Relaxed surfaces of Cu9Zn3Au2Pd2Sb2 (I4/mmm)

Miller indices refer to the conventional cell with roughly a = 4.0 Å, c = 33.1 Å. A slab's termination, or an adsorbate's site, needn't be the most stable one. Unless it was free, the lattice is the bulk crystal's, which may come from another functional.

A (001) slab (2 Au, 9 Cu, 2 Pd, 2 Sb and 3 Zn atoms), relaxed in RPBE:
18
Lattice="3.955 0 0 0 3.955 0 0 0 29.3422" pbc="T T F"
Sb 0 0 7.185
Pd 1.977 1.977 7.386
Cu 1.977 0 9.232
Cu 0 1.977 9.232
Au 0 0 11.104
Zn 1.977 1.977 11.122
Cu 1.977 0 12.989
Cu 0 1.977 12.989
Zn 0 0 14.671
Cu 1.977 1.977 14.671
Cu 1.977 0 16.353
Cu 0 1.977 16.353
Au 0 0 18.238
Zn 1.977 1.977 18.22
Cu 1.977 0 20.111
Cu 0 1.977 20.111
Pd 1.977 1.977 21.957
Sb 0 0 22.157

A (001) slab with S added as an adsorbate (8 Au, 36 Cu, 8 Pd, 1 S, 8 Sb and 12 Zn atoms), relaxed in RPBE with the first 40 atoms held:
73
Lattice="7.91 0 0 0 7.91 0 0 0 29.3422" pbc="T T F"
Sb 0 0 5.935
Sb 3.955 0 5.935
Sb 0 3.955 5.935
Sb 3.955 3.955 5.935
Pd 1.977 1.977 6.136
Pd 5.932 1.977 6.136
Pd 1.977 5.932 6.136
Pd 5.932 5.932 6.136
Cu 1.977 0 7.982
Cu 5.932 0 7.982
Cu 0 1.977 7.982
Cu 3.955 1.977 7.982
Cu 1.977 3.955 7.982
Cu 5.932 3.955 7.982
Cu 0 5.932 7.982
Cu 3.955 5.932 7.982
Au 0 0 9.854
Au 3.955 0 9.854
Zn 1.977 1.977 9.872
Zn 5.932 1.977 9.872
Au 0 3.955 9.854
Au 3.955 3.955 9.854
Zn 1.977 5.932 9.872
Zn 5.932 5.932 9.872
Cu 1.977 0 11.739
Cu 5.932 0 11.739
Cu 0 1.977 11.739
Cu 3.955 1.977 11.739
Cu 1.977 3.955 11.739
Cu 5.932 3.955 11.739
Cu 0 5.932 11.739
Cu 3.955 5.932 11.739
Zn 0 0 13.421
Zn 3.955 0 13.421
Cu 1.977 1.977 13.421
Cu 5.932 1.977 13.421
Zn 0 3.955 13.421
Zn 3.955 3.955 13.421
Cu 1.977 5.932 13.421
Cu 5.932 5.932 13.421
Cu 5.939 0.011 15.113
Cu 3.963 1.98 15.107
Cu 7.904 1.965 15.097
Cu 1.98 3.963 15.107
Cu 5.937 3.953 15.11
Cu 0.011 5.939 15.113
Cu 3.953 5.937 15.11
Cu 1.965 7.904 15.097
Zn 5.944 5.944 16.945
Au 0.015 0.015 17.009
Au 3.92 0.01 16.97
Zn 1.982 1.982 16.961
Zn 5.931 1.982 17.026
Au 0.01 3.92 16.97
Au 3.962 3.962 16.984
Zn 1.982 5.931 17.026
Cu 7.893 5.887 18.785
Cu 5.887 7.893 18.785
Cu 1.986 0.117 18.912
Cu 0.117 1.986 18.912
Cu 3.897 2.001 18.889
Cu 2.001 3.897 18.889
Cu 5.944 4 18.854
Cu 4 5.944 18.854
Pd 5.969 1.919 20.611
Pd 1.919 5.969 20.611
Pd 6.061 6.061 20.731
Sb 7.896 3.942 20.907
Sb 4.067 4.067 20.9
Sb 3.942 7.896 20.907
Pd 2.153 2.153 21
Sb 0.085 0.085 21.064
S 1.127 1.127 22.978

A (001) slab with S added as an adsorbate (8 Au, 36 Cu, 8 Pd, 1 S, 8 Sb and 12 Zn atoms), relaxed in RPBE with the first 40 atoms held:
73
Lattice="7.91 0 0 0 7.91 0 0 0 29.3422" pbc="T T F"
Sb 0 0 5.935
Sb 3.955 0 5.935
Sb 0 3.955 5.935
Sb 3.955 3.955 5.935
Pd 1.977 1.977 6.136
Pd 5.932 1.977 6.136
Pd 1.977 5.932 6.136
Pd 5.932 5.932 6.136
Cu 1.977 0 7.982
Cu 5.932 0 7.982
Cu 0 1.977 7.982
Cu 3.955 1.977 7.982
Cu 1.977 3.955 7.982
Cu 5.932 3.955 7.982
Cu 0 5.932 7.982
Cu 3.955 5.932 7.982
Au 0 0 9.854
Au 3.955 0 9.854
Zn 1.977 1.977 9.872
Zn 5.932 1.977 9.872
Au 0 3.955 9.854
Au 3.955 3.955 9.854
Zn 1.977 5.932 9.872
Zn 5.932 5.932 9.872
Cu 1.977 0 11.739
Cu 5.932 0 11.739
Cu 0 1.977 11.739
Cu 3.955 1.977 11.739
Cu 1.977 3.955 11.739
Cu 5.932 3.955 11.739
Cu 0 5.932 11.739
Cu 3.955 5.932 11.739
Zn 0 0 13.421
Zn 3.955 0 13.421
Cu 1.977 1.977 13.421
Cu 5.932 1.977 13.421
Zn 0 3.955 13.421
Zn 3.955 3.955 13.421
Cu 1.977 5.932 13.421
Cu 5.932 5.932 13.421
Cu 0 1.994 15.086
Cu 3.955 1.978 15.089
Cu 1.974 3.956 15.11
Cu 5.936 3.956 15.11
Cu 0 5.93 15.113
Cu 3.955 5.922 15.122
Cu 1.979 7.901 15.105
Cu 5.931 7.901 15.105
Au 0 0.043 16.959
Au 3.955 0.026 16.978
Zn 1.984 1.972 16.972
Zn 5.926 1.972 16.972
Au 0 3.944 16.999
Au 3.955 3.917 16.992
Zn 1.974 5.92 16.98
Zn 5.936 5.92 16.98
Cu 3.955 5.937 18.744
Cu 0 5.974 18.752
Cu 1.981 0.04 18.874
Cu 5.929 0.04 18.874
Cu 0 1.971 18.884
Cu 2 3.824 18.888
Cu 5.91 3.824 18.888
Cu 3.955 1.948 18.975
Pd 2.146 5.858 20.629
Pd 5.764 5.858 20.629
Sb 3.955 0.073 20.935
Pd 1.825 1.879 20.93
Pd 6.084 1.879 20.93
Sb 0 4.152 20.921
Sb 0 7.682 20.885
Sb 3.955 3.778 20.981
S 0 2.387 22.67

A (001) slab with S added as an adsorbate (8 Au, 36 Cu, 8 Pd, 1 S, 8 Sb and 12 Zn atoms), relaxed in RPBE with the first 40 atoms held:
73
Lattice="7.91 0 0 0 7.91 0 0 0 29.3422" pbc="T T F"
Sb 0 0 5.935
Sb 3.955 0 5.935
Sb 0 3.955 5.935
Sb 3.955 3.955 5.935
Pd 1.977 1.977 6.136
Pd 5.932 1.977 6.136
Pd 1.977 5.932 6.136
Pd 5.932 5.932 6.136
Cu 1.977 0 7.982
Cu 5.932 0 7.982
Cu 0 1.977 7.982
Cu 3.955 1.977 7.982
Cu 1.977 3.955 7.982
Cu 5.932 3.955 7.982
Cu 0 5.932 7.982
Cu 3.955 5.932 7.982
Au 0 0 9.854
Au 3.955 0 9.854
Zn 1.977 1.977 9.872
Zn 5.932 1.977 9.872
Au 0 3.955 9.854
Au 3.955 3.955 9.854
Zn 1.977 5.932 9.872
Zn 5.932 5.932 9.872
Cu 1.977 0 11.739
Cu 5.932 0 11.739
Cu 0 1.977 11.739
Cu 3.955 1.977 11.739
Cu 1.977 3.955 11.739
Cu 5.932 3.955 11.739
Cu 0 5.932 11.739
Cu 3.955 5.932 11.739
Zn 0 0 13.421
Zn 3.955 0 13.421
Cu 1.977 1.977 13.421
Cu 5.932 1.977 13.421
Zn 0 3.955 13.421
Zn 3.955 3.955 13.421
Cu 1.977 5.932 13.421
Cu 5.932 5.932 13.421
Cu 5.932 0.014 15.109
Cu -0.001 1.966 15.103
Cu 3.956 1.966 15.103
Cu 1.977 3.966 15.112
Cu 5.932 3.955 15.097
Cu 0.016 5.942 15.107
Cu 3.939 5.942 15.107
Cu 1.977 7.897 15.093
Zn 5.932 5.945 16.922
Au 0.04 0.002 16.996
Au 3.915 0.002 16.996
Zn 1.977 1.974 16.961
Zn 5.932 1.976 16.988
Au 3.965 3.949 16.964
Au 7.9 3.949 16.964
Zn 1.977 5.931 17.075
Cu 1.977 3.869 18.816
Cu 4.063 5.907 18.828
Cu 7.802 5.907 18.828
Cu 5.932 7.897 18.758
Cu 1.977 0.15 18.92
Cu 0.001 1.996 18.888
Cu 3.954 1.996 18.888
Cu 5.932 3.944 18.879
Pd 1.977 5.903 20.506
Pd 5.932 1.794 20.708
Pd 1.977 2.201 20.846
Pd 5.932 6.14 20.775
Sb 4.076 4.004 20.913
Sb 7.789 4.004 20.913
Sb 0.187 0.026 21.093
Sb 3.768 0.026 21.093
S 1.977 0.815 22.897

A (001) slab with S added as an adsorbate (8 Au, 36 Cu, 8 Pd, 1 S, 8 Sb and 12 Zn atoms), relaxed in RPBE with the first 40 atoms held:
73
Lattice="7.91 0 0 0 7.91 0 0 0 29.3422" pbc="T T F"
Sb 0 0 5.935
Sb 3.955 0 5.935
Sb 0 3.955 5.935
Sb 3.955 3.955 5.935
Pd 1.977 1.977 6.136
Pd 5.932 1.977 6.136
Pd 1.977 5.932 6.136
Pd 5.932 5.932 6.136
Cu 1.977 0 7.982
Cu 5.932 0 7.982
Cu 0 1.977 7.982
Cu 3.955 1.977 7.982
Cu 1.977 3.955 7.982
Cu 5.932 3.955 7.982
Cu 0 5.932 7.982
Cu 3.955 5.932 7.982
Au 0 0 9.854
Au 3.955 0 9.854
Zn 1.977 1.977 9.872
Zn 5.932 1.977 9.872
Au 0 3.955 9.854
Au 3.955 3.955 9.854
Zn 1.977 5.932 9.872
Zn 5.932 5.932 9.872
Cu 1.977 0 11.739
Cu 5.932 0 11.739
Cu 0 1.977 11.739
Cu 3.955 1.977 11.739
Cu 1.977 3.955 11.739
Cu 5.932 3.955 11.739
Cu 0 5.932 11.739
Cu 3.955 5.932 11.739
Zn 0 0 13.421
Zn 3.955 0 13.421
Cu 1.977 1.977 13.421
Cu 5.932 1.977 13.421
Zn 0 3.955 13.421
Zn 3.955 3.955 13.421
Cu 1.977 5.932 13.421
Cu 5.932 5.932 13.421
Cu 1.966 0 15.099
Cu 5.944 0 15.099
Cu 0 1.966 15.099
Cu 3.955 1.984 15.115
Cu 1.984 3.955 15.115
Cu 5.926 3.955 15.115
Cu 0 5.944 15.099
Cu 3.955 5.926 15.115
Au 0 0 17
Au 3.955 0 16.958
Zn 1.983 1.983 16.989
Zn 5.927 1.983 16.989
Au 0 3.955 16.958
Au 3.955 3.955 17.018
Zn 1.983 5.927 16.989
Zn 5.927 5.927 16.989
Cu 2.007 0 18.793
Cu 5.903 0 18.793
Cu 0 2.007 18.793
Cu 0 5.903 18.793
Cu 3.955 1.987 18.919
Cu 1.987 3.955 18.919
Cu 5.923 3.955 18.919
Cu 3.955 5.923 18.919
Pd 1.826 1.826 20.697
Pd 6.084 1.826 20.697
Pd 1.826 6.084 20.697
Pd 6.084 6.084 20.697
Sb 3.955 0 20.899
Sb 0 3.955 20.899
Sb 3.955 3.955 20.902
Sb 0 0 21.63
S 0 0 23.918

A (001) slab (8 Au, 36 Cu, 8 Pd, 8 Sb and 12 Zn atoms), relaxed in RPBE with the first 40 atoms held:
72
Lattice="7.91 0 0 0 7.91 0 0 0 29.3422" pbc="T T F"
Sb 0 0 5.935
Sb 3.955 0 5.935
Sb 0 3.955 5.935
Sb 3.955 3.955 5.935
Pd 1.977 1.977 6.136
Pd 5.932 1.977 6.136
Pd 1.977 5.932 6.136
Pd 5.932 5.932 6.136
Cu 1.977 0 7.982
Cu 5.932 0 7.982
Cu 0 1.977 7.982
Cu 3.955 1.977 7.982
Cu 1.977 3.955 7.982
Cu 5.932 3.955 7.982
Cu 0 5.932 7.982
Cu 3.955 5.932 7.982
Au 0 0 9.854
Au 3.955 0 9.854
Zn 1.977 1.977 9.872
Zn 5.932 1.977 9.872
Au 0 3.955 9.854
Au 3.955 3.955 9.854
Zn 1.977 5.932 9.872
Zn 5.932 5.932 9.872
Cu 1.977 0 11.739
Cu 5.932 0 11.739
Cu 0 1.977 11.739
Cu 3.955 1.977 11.739
Cu 1.977 3.955 11.739
Cu 5.932 3.955 11.739
Cu 0 5.932 11.739
Cu 3.955 5.932 11.739
Zn 0 0 13.421
Zn 3.955 0 13.421
Cu 1.977 1.977 13.421
Cu 5.932 1.977 13.421
Zn 0 3.955 13.421
Zn 3.955 3.955 13.421
Cu 1.977 5.932 13.421
Cu 5.932 5.932 13.421
Cu 1.977 0.001 15.114
Cu 5.933 0.001 15.115
Cu 0.001 1.977 15.114
Cu 3.956 1.979 15.114
Cu 1.979 3.956 15.114
Cu 5.933 3.955 15.114
Cu 0.001 5.933 15.115
Cu 3.955 5.933 15.114
Au 0.002 0.002 17.004
Au 3.953 0.001 17.001
Zn 1.979 1.979 16.986
Zn 5.935 1.979 16.988
Au 0.001 3.953 17.001
Au 3.957 3.957 17.002
Zn 1.979 5.935 16.988
Zn 5.933 5.933 16.988
Cu 1.979 0.01 18.879
Cu 5.932 0.004 18.873
Cu 0.01 1.979 18.879
Cu 3.957 1.982 18.877
Cu 1.982 3.957 18.877
Cu 5.936 3.957 18.878
Cu 0.004 5.932 18.873
Cu 3.957 5.936 18.878
Pd 1.996 1.996 20.744
Pd 5.935 1.976 20.729
Pd 1.976 5.935 20.729
Pd 5.948 5.948 20.719
Sb 0.014 0.014 20.944
Sb 3.971 3.971 20.945
Sb 7.904 3.955 20.944
Sb 3.955 7.904 20.944
